Relaxed surfaces of VRu3 (P63/mmc)

Miller indices refer to the conventional cell with roughly a = 5.4 Å, c = 4.3 Å. A slab's termination, or an adsorbate's site, needn't be the most stable one. Unless it was free, the lattice is the bulk crystal's, which may come from another functional.

A (0001) slab (12 Ru and 4 V atoms), relaxed in RPBE:
16
Lattice="5.4814 0 0 -2.7407 4.7471 0 0 0 20.976" pbc="T T F"
Ru 0 1.594 7.314
Ru -1.36 3.95 7.314
Ru 1.36 3.95 7.314
V 2.741 1.582 7.469
V 0 3.165 9.26
Ru 1.397 0.807 9.397
Ru 4.084 0.807 9.397
Ru 2.741 3.134 9.397
Ru 0 1.614 11.579
Ru -1.343 3.94 11.579
Ru 1.343 3.94 11.579
V 2.741 1.582 11.716
V 0 3.165 13.507
Ru 1.381 0.797 13.662
Ru 4.101 0.797 13.662
Ru 2.741 3.153 13.662

A (0001) slab with CO added as an adsorbate (1 C, 1 O, 36 Ru and 12 V atoms), relaxed in RPBE with the first 24 atoms held:
50
Lattice="0 9.4941 0 -8.2222 4.7471 0 0 0 20.976" pbc="T T F"
Ru 0 1.594 6.064
Ru -6.842 3.95 6.064
Ru -4.121 3.95 6.064
Ru -1.36 3.95 6.064
Ru -2.741 6.341 6.064
Ru -6.862 8.697 6.064
Ru -4.101 8.697 6.064
Ru -1.381 8.697 6.064
Ru -5.481 11.088 6.064
V -2.741 1.582 6.219
V -5.481 6.329 6.219
V 0 6.329 6.219
V -5.481 3.165 8.01
V 0 3.165 8.01
V -2.741 7.912 8.01
Ru -1.397 0.807 8.147
Ru -2.741 3.134 8.147
Ru -6.825 5.554 8.147
Ru -4.138 5.554 8.147
Ru -1.343 5.554 8.147
Ru -5.481 7.881 8.147
Ru 0 7.881 8.147
Ru -6.879 10.301 8.147
Ru -4.084 10.301 8.147
Ru -4.134 3.941 10.326
Ru -1.345 3.944 10.329
Ru -8.221 6.362 10.328
Ru -2.744 6.362 10.329
Ru -6.874 8.696 10.316
Ru -4.092 8.695 10.317
Ru -1.397 8.691 10.329
Ru -5.482 11.111 10.322
Ru -6.83 13.435 10.326
V -5.483 6.304 10.485
V -8.217 11.072 10.465
V -2.747 11.072 10.465
V -8.201 7.913 12.246
V -2.763 7.914 12.247
V -5.482 3.168 12.254
Ru -1.383 0.799 12.403
Ru -2.739 3.153 12.408
Ru -6.833 5.516 12.412
Ru -4.13 5.516 12.412
Ru -1.359 5.548 12.403
Ru -0.003 7.899 12.408
Ru -6.86 10.324 12.416
Ru -4.101 10.325 12.416
Ru -5.481 7.942 12.55
C -5.474 7.71 14.441
O -5.464 7.588 15.602

A (0001) slab with CO added as an adsorbate (1 C, 1 O, 36 Ru and 12 V atoms), relaxed in RPBE with the first 24 atoms held:
50
Lattice="0 9.4941 0 -8.2222 4.7471 0 0 0 20.976" pbc="T T F"
Ru 0 1.594 6.064
Ru -6.842 3.95 6.064
Ru -4.121 3.95 6.064
Ru -1.36 3.95 6.064
Ru -2.741 6.341 6.064
Ru -6.862 8.697 6.064
Ru -4.101 8.697 6.064
Ru -1.381 8.697 6.064
Ru -5.481 11.088 6.064
V -2.741 1.582 6.219
V -5.481 6.329 6.219
V 0 6.329 6.219
V -5.481 3.165 8.01
V 0 3.165 8.01
V -2.741 7.912 8.01
Ru -1.397 0.807 8.147
Ru -2.741 3.134 8.147
Ru -6.825 5.554 8.147
Ru -4.138 5.554 8.147
Ru -1.343 5.554 8.147
Ru -5.481 7.881 8.147
Ru 0 7.881 8.147
Ru -6.879 10.301 8.147
Ru -4.084 10.301 8.147
Ru -0.004 1.613 10.324
Ru -6.819 3.937 10.319
Ru -4.135 3.937 10.324
Ru -1.346 3.937 10.324
Ru -2.741 6.368 10.319
Ru -6.885 8.684 10.319
Ru -4.082 8.691 10.324
Ru -1.399 8.691 10.324
Ru -5.477 11.107 10.324
V -2.741 1.582 10.521
V -5.481 6.329 10.457
V 0 6.329 10.457
V -5.486 3.167 12.247
V -8.217 7.914 12.247
V -2.741 7.906 12.247
Ru -6.84 5.541 12.391
Ru -4.12 5.547 12.391
Ru -1.362 5.546 12.391
Ru -5.484 7.9 12.391
Ru -6.863 10.288 12.391
Ru -8.219 12.647 12.391
Ru -1.347 0.778 12.503
Ru -2.74 3.191 12.504
Ru -4.133 10.272 12.504
C -2.742 1.583 13.868
O -2.738 1.582 15.077

A (0001) slab with CO added as an adsorbate (1 C, 1 O, 36 Ru and 12 V atoms), relaxed in RPBE with the first 24 atoms held:
50
Lattice="0 9.4941 0 -8.2222 4.7471 0 0 0 20.976" pbc="T T F"
Ru 0 1.594 6.064
Ru -6.842 3.95 6.064
Ru -4.121 3.95 6.064
Ru -1.36 3.95 6.064
Ru -2.741 6.341 6.064
Ru -6.862 8.697 6.064
Ru -4.101 8.697 6.064
Ru -1.381 8.697 6.064
Ru -5.481 11.088 6.064
V -2.741 1.582 6.219
V -5.481 6.329 6.219
V 0 6.329 6.219
V -5.481 3.165 8.01
V 0 3.165 8.01
V -2.741 7.912 8.01
Ru -1.397 0.807 8.147
Ru -2.741 3.134 8.147
Ru -6.825 5.554 8.147
Ru -4.138 5.554 8.147
Ru -1.343 5.554 8.147
Ru -5.481 7.881 8.147
Ru 0 7.881 8.147
Ru -6.879 10.301 8.147
Ru -4.084 10.301 8.147
Ru -4.139 3.937 10.318
Ru -1.341 3.939 10.318
Ru -2.742 6.36 10.319
Ru -6.881 8.686 10.318
Ru -4.083 8.684 10.318
Ru -5.48 11.108 10.319
Ru 0 1.602 10.361
V -5.464 6.338 10.41
V 0 6.308 10.41
Ru -1.389 8.691 10.361
V -2.758 11.085 10.41
Ru -6.833 13.438 10.361
V 0 3.187 12.247
V -2.763 7.897 12.247
V -5.46 12.644 12.247
Ru -2.725 3.146 12.391
Ru -4.132 5.529 12.391
Ru -1.365 5.556 12.392
Ru -5.497 7.894 12.391
Ru -6.857 10.303 12.392
Ru -4.09 10.276 12.391
Ru -6.83 5.548 12.501
Ru 0 7.884 12.5
Ru -1.392 10.295 12.501
C 0 9.493 13.912
O 0 9.491 15.112
